Relaxed surfaces of Zn3Zr2 (I4/mmm)

Miller indices refer to the conventional cell with roughly a = 3.2 Å, c = 17.3 Å. A slab's termination, or an adsorbate's site, needn't be the most stable one. Unless it was free, the lattice is the bulk crystal's, which may come from another functional.

A (001) slab (Zn3Zr2), relaxed in RPBE:
5
Lattice="3.0831 0 0 0 3.0831 0 0 0 23.0125" pbc="T T F"
Zn 0 0 7.634
Zr 1.542 1.542 9.539
Zn 0 0 11.506
Zr 1.542 1.542 13.473
Zn 0 0 15.378

A (001) slab with H added as an adsorbate (HZn12Zr8), relaxed in RPBE with the first 12 atoms held:
21
Lattice="6.1662 0 0 0 6.1662 0 0 0 23.0125" pbc="T T F"
Zn 0 0 6.384
Zn 3.083 0 6.384
Zn 0 3.083 6.384
Zn 3.083 3.083 6.384
Zr 1.542 1.542 8.289
Zr 4.625 1.542 8.289
Zr 1.542 4.625 8.289
Zr 4.625 4.625 8.289
Zn 0 0 10.256
Zn 3.083 0 10.256
Zn 0 3.083 10.256
Zn 3.083 3.083 10.256
Zr 4.625 1.556 12.192
Zr 4.625 4.61 12.192
Zr 1.542 1.518 12.283
Zr 1.542 4.648 12.283
H 1.542 0 13.71
Zn 3.097 3.083 14.129
Zn 6.152 3.083 14.129
Zn 3.329 0 14.159
Zn 5.92 0 14.159

A (001) slab with H added as an adsorbate (HZn12Zr8), relaxed in RPBE with the first 12 atoms held:
21
Lattice="6.1662 0 0 0 6.1662 0 0 0 23.0125" pbc="T T F"
Zn 0 0 6.384
Zn 3.083 0 6.384
Zn 0 3.083 6.384
Zn 3.083 3.083 6.384
Zr 1.542 1.542 8.289
Zr 4.625 1.542 8.289
Zr 1.542 4.625 8.289
Zr 4.625 4.625 8.289
Zn 0 0 10.256
Zn 3.083 0 10.256
Zn 0 3.083 10.256
Zn 3.083 3.083 10.256
Zr 4.586 1.542 12.174
Zr 1.565 4.625 12.182
Zr 4.647 4.625 12.261
Zr 1.511 1.542 12.402
Zn 3.165 3.133 14.131
Zn 6.134 3.157 14.134
Zn 3.165 6.116 14.131
Zn 6.134 6.092 14.134
H 1.08 1.542 14.456

A (001) slab with H added as an adsorbate (HZn12Zr8), relaxed in RPBE with the first 12 atoms held:
21
Lattice="6.1662 0 0 0 6.1662 0 0 0 23.0125" pbc="T T F"
Zn 0 0 6.384
Zn 3.083 0 6.384
Zn 0 3.083 6.384
Zn 3.083 3.083 6.384
Zr 1.542 1.542 8.289
Zr 4.625 1.542 8.289
Zr 1.542 4.625 8.289
Zr 4.625 4.625 8.289
Zn 0 0 10.256
Zn 3.083 0 10.256
Zn 0 3.083 10.256
Zn 3.083 3.083 10.256
Zr 4.604 1.554 12.178
Zr 1.554 4.604 12.178
Zr 4.636 4.636 12.266
Zr 1.525 1.525 12.403
Zn 3.144 3.144 14.132
Zn 6.13 3.163 14.136
Zn 3.163 6.13 14.136
Zn 6.118 6.118 14.134
H 1.313 1.313 14.468

A (001) slab with H added as an adsorbate (HZn12Zr8), relaxed in RPBE with the first 12 atoms held:
21
Lattice="6.1662 0 0 0 6.1662 0 0 0 23.0125" pbc="T T F"
Zn 0 0 6.384
Zn 3.083 0 6.384
Zn 0 3.083 6.384
Zn 3.083 3.083 6.384
Zr 1.542 1.542 8.289
Zr 4.625 1.542 8.289
Zr 1.542 4.625 8.289
Zr 4.625 4.625 8.289
Zn 0 0 10.256
Zn 3.083 0 10.256
Zn 0 3.083 10.256
Zn 3.083 3.083 10.256
Zr 4.625 1.542 12.178
Zr 1.542 4.625 12.178
Zr 4.625 4.625 12.271
Zr 1.542 1.542 12.39
Zn 3.126 3.126 14.128
Zn 6.123 3.126 14.128
Zn 3.126 6.123 14.128
Zn 6.123 6.123 14.128
H 1.542 1.542 14.466

A (001) slab with OH added as an adsorbate (HOZn12Zr8), relaxed in RPBE with the first 12 atoms held:
22
Lattice="6.1662 0 0 0 6.1662 0 0 0 23.0125" pbc="T T F"
Zn 0 0 6.384
Zn 3.083 0 6.384
Zn 0 3.083 6.384
Zn 3.083 3.083 6.384
Zr 1.542 1.542 8.289
Zr 4.625 1.542 8.289
Zr 1.542 4.625 8.289
Zr 4.625 4.625 8.289
Zn 0 0 10.256
Zn 3.083 0 10.256
Zn 0 3.083 10.256
Zn 3.083 3.083 10.256
Zr 4.616 1.542 12.144
Zr 1.531 1.541 12.182
Zr 1.515 4.624 12.291
Zr 4.668 4.625 12.288
Zn 3.102 0.003 14.092
Zn 3.103 3.078 14.093
Zn 6.132 0.038 14.299
Zn 6.133 3.051 14.298
O 6.117 1.545 15.706
H 0.772 1.542 16.226

A (001) slab with OH added as an adsorbate (HOZn12Zr8), relaxed in RPBE with the first 12 atoms held:
22
Lattice="6.1662 0 0 0 6.1662 0 0 0 23.0125" pbc="T T F"
Zn 0 0 6.384
Zn 3.083 0 6.384
Zn 0 3.083 6.384
Zn 3.083 3.083 6.384
Zr 1.542 1.542 8.289
Zr 4.625 1.542 8.289
Zr 1.542 4.625 8.289
Zr 4.625 4.625 8.289
Zn 0 0 10.256
Zn 3.083 0 10.256
Zn 0 3.083 10.256
Zn 3.083 3.083 10.256
Zr 4.619 4.619 12.101
Zr 4.623 1.54 12.233
Zr 1.54 4.623 12.233
Zr 1.565 1.565 12.339
Zn 6.143 6.143 14.114
Zn 6.093 3.158 14.204
Zn 3.158 6.093 14.204
Zn 3.093 3.093 14.29
O 4.095 4.095 15.691
H 3.88 3.88 16.617
